Relaxed surfaces of Te3Y2S2 (Cmcm)

Miller indices refer to the conventional cell with roughly a = 4.2 Å, b = 40.8 Å, c = 4.2 Å. A slab's termination, or an adsorbate's site, needn't be the most stable one. Unless it was free, the lattice is the bulk crystal's, which may come from another functional.

A (010) slab (4 S, 6 Te and 4 Y atoms), relaxed in r2SCAN:
14
Lattice="4.2032 0 0 0 4.2503 0 0 0 32.0945" pbc="T T F"
Te 2.102 1.063 7.685
Te 0 3.188 7.685
Y 0 1.063 10.193
S 2.102 3.188 10.818
S 0 1.063 12.947
Y 2.102 3.188 13.457
Te 2.102 1.063 16.047
Te 0 3.188 16.048
Y 0 1.063 18.638
S 2.102 3.188 19.147
S 0 1.063 21.277
Y 2.102 3.188 21.902
Te 2.102 1.063 24.41
Te 0 3.188 24.41

A (110) slab (12 S, 18 Te and 12 Y atoms), relaxed in r2SCAN:
42
Lattice="4.2503 0 0 0 20.8505 0 0 0 27.4459" pbc="T T F"
Te 1.063 3.207 7.117
Te 1.063 11.501 8.168
Y 3.188 4.868 8.494
S 3.188 7.499 8.605
Te 1.063 18.977 9.242
Y 3.188 13.443 9.501
S 3.188 15.949 9.482
Te 3.188 2.021 9.561
Y 1.063 7.748 10.253
S 1.063 5.12 10.404
Te 3.188 10.55 10.418
Y 1.063 16.47 11.183
Te 3.188 19.156 11.246
S 1.063 13.659 11.345
Te 1.063 1.705 11.606
Y 3.188 4.264 12.237
S 3.188 7.119 12.386
Te 1.063 10.254 12.541
Y 3.188 13.075 13.245
S 3.188 15.718 13.32
Te 1.063 18.82 13.448
Te 3.188 1.607 13.998
S 1.063 4.709 14.126
Y 1.063 7.352 14.201
Te 3.188 10.173 14.905
S 1.063 13.308 15.06
Y 1.063 16.163 15.209
Te 3.188 18.722 15.84
S 3.188 6.768 16.101
Te 1.063 1.271 16.2
Y 3.188 3.957 16.263
Te 1.063 9.877 17.028
S 3.188 15.307 17.042
Y 3.188 12.679 17.193
Y 1.063 6.984 17.945
Te 1.063 18.406 17.885
S 1.063 4.477 17.964
Te 3.188 1.45 18.204
S 1.063 12.928 18.841
Y 1.063 15.558 18.952
Te 3.188 8.926 19.278
Te 3.188 17.22 20.329

A (111) slab (16 S, 24 Te and 16 Y atoms), relaxed in r2SCAN:
56
Lattice="5.9776 0 0 -1.5443 21.2232 0 0 0 26.3613" pbc="T T F"
Te 0.843 11.077 7.378
Te 3.536 11.588 7.442
Te 0.622 18.914 7.706
Te 3.863 19.463 7.755
S 2.03 6.211 8.717
Y 5.296 5.618 8.909
S 5.019 8.24 8.97
Y 2.253 8.899 9.107
Te 3.762 2.877 9.311
S -0.615 14.258 9.342
Te 0.737 2.777 9.393
Y 2.124 13.568 9.414
S 2.377 16.261 9.498
Y -0.892 16.914 9.543
Te 0.742 19.579 10.746
Te 3.735 19.686 10.75
Te 0.708 11.074 11.182
Te 3.684 11.126 11.19
Y 2.209 5.058 11.311
S 5.218 5.661 11.511
Y 5.14 8.372 11.613
S 2.22 7.852 11.688
Y -0.754 13.779 11.941
S 2.179 14.197 12.115
Y 2.225 16.977 12.12
S -0.804 16.455 12.23
Te 0.717 2.317 12.543
Te 3.737 2.341 12.535
Te 0.695 19.537 13.819
Te 3.652 19.513 13.826
S 2.215 5.399 14.132
Y 5.163 4.877 14.241
S 5.21 7.657 14.247
Y 2.165 8.075 14.42
Y 2.249 13.483 14.748
S -0.809 14.003 14.673
S 2.171 16.193 14.85
Y -0.798 16.797 15.05
Te 3.705 10.728 15.171
Te 0.704 10.78 15.179
Te 3.654 2.169 15.611
Te 0.669 2.276 15.615
Y 2.303 4.94 16.818
S 5.012 5.594 16.863
Y 5.265 8.286 16.948
S 2.026 7.597 17.02
Te 0.674 19.078 16.969
Te 3.627 18.977 17.05
Y -0.842 12.955 17.255
S 2.369 13.615 17.392
Y 2.093 16.236 17.452
S -0.619 15.644 17.645
Te 3.525 2.391 18.606
Te 0.789 2.941 18.656
Te 3.852 10.266 18.919
Te 0.568 10.778 18.984

A (111) slab (16 S, 24 Te and 16 Y atoms), relaxed in r2SCAN:
56
Lattice="5.9776 0 0 1.4778 20.7981 0 0 0 28.9987" pbc="T T F"
Te 6.567 17.743 7.817
Te 3.832 17.193 7.851
Te 3.623 9.444 8.728
Te 0.929 9.956 8.706
S 2.082 14.865 10.033
Y 5.35 15.51 9.978
S 5.077 12.862 10.184
Y 2.341 12.198 10.362
S 2.442 4.868 10.81
S 5.429 6.912 10.751
Y 2.211 7.574 10.783
Te 3.71 18.317 10.752
Te 6.695 18.426 10.75
Y 5.162 4.319 11.09
Te 0.726 1.682 11.925
Te 3.746 1.608 12.007
Te 3.758 10.027 12.494
Te 0.784 10.077 12.494
Y 2.233 15.968 12.519
S 5.26 15.475 12.7
Y 5.217 12.797 12.829
S 2.282 13.233 12.939
Y 5.305 7.438 13.348
S 2.253 6.943 13.503
Y 2.272 4.14 13.558
S 5.236 4.756 13.657
Te 3.75 18.732 13.792
Te 6.772 18.71 13.811
Te 3.772 1.637 15.207
Te 0.75 1.659 15.188
S 2.286 15.613 15.342
Y 5.25 16.229 15.441
S 5.269 13.426 15.496
Y 2.217 12.93 15.651
S 5.239 7.136 16.06
Y 2.305 7.571 16.17
S 2.262 4.894 16.298
Y 5.289 4.401 16.48
Te 0.761 10.292 16.505
Te 3.763 10.342 16.505
Te 3.776 18.76 16.992
Te 6.796 18.687 17.073
Y 2.36 16.05 17.909
Te 0.827 1.943 18.248
Te 3.812 2.051 18.246
Y 5.31 12.794 18.216
S 2.093 13.456 18.248
S 5.08 15.501 18.189
Y 5.181 8.17 18.637
S 2.445 7.507 18.815
Y 2.172 4.859 19.021
S 5.44 5.503 18.966
Te 6.593 10.412 20.293
Te 3.899 10.924 20.27
Te 3.69 3.176 21.147
Te 0.955 2.626 21.182
